Relaxed surfaces of TiSi8N16Ge3 (Pm)

Miller indices refer to the conventional cell with roughly a = 15.7 Å, b = 3.0 Å, c = 7.7 Å, beta = 120.3°. A slab's termination, or an adsorbate's site, needn't be the most stable one. Unless it was free, the lattice is the bulk crystal's, which may come from another functional.

A (10-1) slab (12 Ge, 64 N, 32 Si and 4 Ti atoms), relaxed in r2SCAN with the first 48 atoms held:
112
Lattice="5.9334 0 0 0 13.5442 0 0 0 30.2617" pbc="T T F"
N 1.483 2.339 12.23
N 4.45 2.339 12.23
Si 0 5.626 12.656
Si 2.967 5.626 12.656
N 1.483 6.544 12.676
N 4.45 6.544 12.676
N 1.483 11.576 12.713
N 4.45 11.576 12.713
Ge 1.483 8.366 12.945
Ge 4.45 8.366 12.945
Si 0 12.018 13.534
Si 2.967 12.018 13.534
Ge 1.483 1.27 13.743
Ge 4.45 1.27 13.743
N 0 0.206 13.753
N 2.967 0.206 13.753
N 0 8.817 13.882
N 2.967 8.817 13.882
N 0 4.603 14.061
N 2.967 4.603 14.061
Si 1.483 4.157 14.872
Si 4.45 4.157 14.872
N 0 11.324 15.105
N 2.967 11.324 15.105
N 1.483 2.451 15.156
N 4.45 2.451 15.156
Si 0 9.628 15.41
Si 2.967 9.628 15.41
N 1.483 9.185 16.23
N 4.45 9.185 16.23
N 1.483 4.936 16.417
N 4.45 4.936 16.417
N 1.483 0.139 16.617
N 4.45 0.139 16.617
Ti 0 12.556 16.571
Ti 2.967 12.556 16.571
Si 1.483 1.856 16.776
Si 4.45 1.856 16.776
Ge 0 5.407 17.356
Ge 2.967 5.407 17.356
N 0 2.32 17.591
N 2.967 2.32 17.591
N 0 7.237 17.619
N 2.967 7.237 17.619
Si 1.483 8.167 17.642
Si 4.45 8.167 17.642
N 0 11.426 18.118
N 2.967 11.426 18.118
N 0 12.044 7.742
N 2.967 12.044 7.742
N 1.483 1.327 7.834
N 4.45 1.327 7.834
Ti 0 0.18 8.25
Ti 2.967 0.18 8.25
N 1.483 9.613 8.655
N 4.45 9.613 8.655
Si 0 10.629 8.655
Si 2.967 10.629 8.655
N 1.483 4.443 8.755
N 4.45 4.443 8.755
Si 1.483 2.654 8.937
Si 4.45 2.654 8.937
Ge 0 5.27 9.522
Ge 2.967 5.27 9.522
N 0 7.186 9.566
N 2.967 7.186 9.566
Si 1.483 8.189 9.743
Si 4.45 8.189 9.743
N 0 2.312 9.839
N 2.967 2.312 9.839
N 0 11.29 10.343
N 2.967 11.29 10.343
Si 1.483 10.83 11.139
Si 4.45 10.83 11.139
N 0 4.613 11.283
N 2.967 4.613 11.283
N 1.483 9.074 11.26
N 4.45 9.074 11.26
Si 0 2.904 11.493
Si 2.967 2.904 11.493
Si 1.483 10.861 18.838
Si 4.45 10.861 18.838
N 1.483 9.153 19.035
N 4.45 9.153 19.035
N 0 4.761 19.061
N 2.967 4.761 19.061
Si 0 3.009 19.184
Si 2.967 3.009 19.184
N 1.483 2.555 19.96
N 4.45 2.555 19.96
N 1.483 11.45 20.49
N 4.45 11.45 20.49
Si 0 5.61 20.592
Si 2.967 5.61 20.592
N 1.483 6.614 20.792
N 4.45 6.614 20.792
Ge 1.483 8.526 20.806
Ge 4.45 8.526 20.806
Si 0 11.156 21.339
Si 2.967 11.156 21.339
Si 1.483 3.142 21.635
Si 4.45 3.142 21.635
N 0 9.371 21.573
N 2.967 9.371 21.573
N 0 4.168 21.673
N 2.967 4.168 21.673
Ge 1.483 0.115 22.428
Ge 4.45 0.115 22.428
N 0 12.549 22.483
N 2.967 12.549 22.483
N 1.483 1.793 22.648
N 4.45 1.793 22.648

A (10-1) slab (6 Ge, 32 N, 16 Si and 2 Ti atoms), relaxed in r2SCAN with the first 23 atoms held:
56
Lattice="2.9667 0 0 0 13.5442 0 0 0 29.7342" pbc="T T F"
Si 1.483 4.074 11.859
N 1.483 2.368 12.144
N 0 11.242 12.093
Si 0 9.545 12.398
N 1.483 9.102 13.218
N 1.483 4.853 13.404
N 1.483 0.057 13.605
Ti 0 12.473 13.559
Si 1.483 1.774 13.763
Ge 0 5.324 14.344
N 0 2.237 14.579
N 0 7.155 14.607
Si 1.483 8.085 14.629
N 0 11.344 15.105
Si 1.483 10.848 15.874
N 0 4.581 16.027
N 1.483 9.123 16.014
Si 0 2.862 16.198
N 1.483 2.339 16.973
Si 0 5.626 17.399
N 1.483 6.544 17.419
N 1.483 11.576 17.456
Ge 1.483 8.366 17.687
N 0 11.128 7.343
Si 1.483 10.818 8.064
N 0 4.571 8.239
N 1.483 9.091 8.198
Si 0 3.193 9.101
N 1.483 2.307 9.335
Si 0 5.676 9.496
N 1.483 6.544 9.709
N 1.483 11.573 9.695
Ge 1.483 8.382 9.881
Si 0 11.929 10.5
N 0 0.113 10.821
Ge 1.483 1.134 10.783
N 0 8.767 10.874
N 0 4.424 10.951
Si 0 11.969 18.275
Ge 1.483 1.399 18.557
N 0 8.863 18.617
N 0 0.194 18.728
N 0 4.656 18.824
Si 1.483 4.271 19.7
N 1.483 2.525 19.933
N 0 11.351 19.885
Si 0 9.645 20.152
Ti 0 13.061 20.762
N 1.483 9.191 20.958
N 1.483 4.95 21.261
N 1.483 0.28 21.545
Si 1.483 2.079 21.654
Si 1.483 7.943 22.163
N 0 2.59 22.322
Ge 0 4.652 22.476
N 0 7.545 22.707

A (40-1) slab (9 Ge, 48 N, 24 Si and 3 Ti atoms), relaxed in r2SCAN with the first 35 atoms held:
84
Lattice="2.9667 0 0 0 26.7968 0 0 0 26.3705" pbc="T T F"
Si 0 3.932 11.003
Ge 0 17.438 11.08
N 0 2.224 11.181
N 1.483 11.189 11.342
N 0 15.607 11.27
N 1.483 24.564 11.288
Ge 1.483 22.736 11.46
Si 1.483 9.488 11.629
N 0 22.146 12.317
N 0 9.01 12.436
N 0 4.601 12.616
Si 1.483 12.282 12.681
N 0 13.208 12.667
Si 1.483 25.542 12.716
N 0 18.118 12.8
N 0 26.455 12.764
Si 0 14.935 12.858
Ti 0 1.562 12.977
Ge 1.483 5.138 13.535
Si 1.483 18.56 13.618
N 1.483 6.982 13.712
N 1.483 15.373 13.665
Si 0 7.914 13.782
N 1.483 20.29 13.802
Si 0 21.222 13.779
N 1.483 2.081 13.98
N 1.483 11.328 14.125
N 1.483 24.53 14.133
Si 0 24.036 14.923
Ge 0 10.745 15
N 0 22.328 15.101
N 0 8.915 15.19
N 1.483 17.872 15.207
N 1.483 4.497 15.262
Ge 1.483 16.044 15.38
N 1.483 4.935 7.337
N 1.483 18.175 7.356
Si 1.483 6.511 7.588
N 0 7.442 7.666
Si 1.483 19.719 7.732
N 0 20.651 7.856
N 0 23.656 7.951
Ge 1.483 3.569 8.447
N 0 2.442 8.471
Si 1.483 16.995 8.531
N 0 16.007 8.605
N 0 11.048 8.79
Si 0 22.138 8.82
N 0 24.732 8.847
Ti 0 9.087 8.905
Ge 1.483 11.845 9.581
N 1.483 13.713 9.637
N 1.483 0.237 9.714
N 1.483 22.068 9.739
Si 1.483 25.279 9.675
Si 0 1.23 9.755
Si 0 14.7 9.787
N 1.483 8.819 10
N 1.483 17.888 10.111
N 1.483 4.368 10.214
Si 1.483 2.79 15.536
N 0 15.475 16.249
N 0 2.26 16.36
N 0 24.726 16.525
Si 1.483 5.649 16.631
N 0 6.643 16.698
Si 0 8.396 16.838
N 0 11.294 16.771
Si 1.483 18.594 16.806
Ti 0 21.537 16.909
N 0 19.541 16.988
Si 0 0.886 17.424
N 1.483 9.099 17.573
Si 1.483 10.897 17.583
Ge 1.483 24.308 17.611
N 1.483 22.38 17.694
N 1.483 0.369 17.892
Si 0 16.137 17.89
N 1.483 17.142 17.893
N 1.483 4.627 18.012
Ge 0 3.798 18.816
N 1.483 12.206 18.808
Si 0 13.187 18.786
N 0 14.766 18.881

A (001) slab (6 Ge, 32 N, 16 Si and 2 Ti atoms), relaxed in r2SCAN with the first 24 atoms held:
56
Lattice="2.9667 0 0 0 15.6792 0 0 0 26.9544" pbc="T T F"
Si 1.483 9.228 11.257
Si 1.483 1.422 11.395
Ge 1.483 6.161 11.703
Si 1.483 14.084 11.68
N 0 13.264 12.121
N 0 5.241 12.238
N 1.483 10.669 12.214
N 1.483 7.886 12.348
N 1.483 2.837 12.41
N 1.483 15.672 12.371
Ge 0 11.543 12.798
Si 0 3.627 12.905
Si 1.483 8.17 14.049
Ge 1.483 0.162 14.199
N 0 8.977 14.529
N 0 3.801 14.613
N 0 11.73 14.629
N 0 1.018 14.791
N 1.483 6.6 14.761
N 1.483 14.124 14.867
Ti 0 5.597 15.279
Si 0 13.317 15.303
Si 0 10.321 15.627
Si 0 2.478 15.718
N 1.483 2.563 7.797
Si 1.483 4.179 7.899
N 0 4.985 7.932
N 0 7.753 7.877
N 0 15.589 7.889
N 1.483 10.132 8.135
N 0 12.804 8.143
Ge 1.483 11.863 8.195
Ti 0 1.542 8.495
Si 0 9.207 8.562
Si 0 6.511 8.917
Si 0 14.403 9.024
N 1.483 6.246 9.858
N 1.483 14.222 9.948
N 0 9.257 10.327
N 0 1.483 10.473
N 1.483 10.231 16.504
N 1.483 2.478 16.624
N 0 13.143 17.043
N 0 5.67 17.316
Si 1.483 12.853 17.999
Si 1.483 5.2 18.243
Si 1.483 2.389 18.384
Ge 1.483 10.074 18.38
N 0 1.439 18.747
N 0 8.996 18.68
Si 0 7.352 18.822
Ge 0 15.37 18.796
N 1.483 14.439 18.946
N 1.483 3.832 19.096
N 1.483 11.65 19.1
N 1.483 6.673 19.254
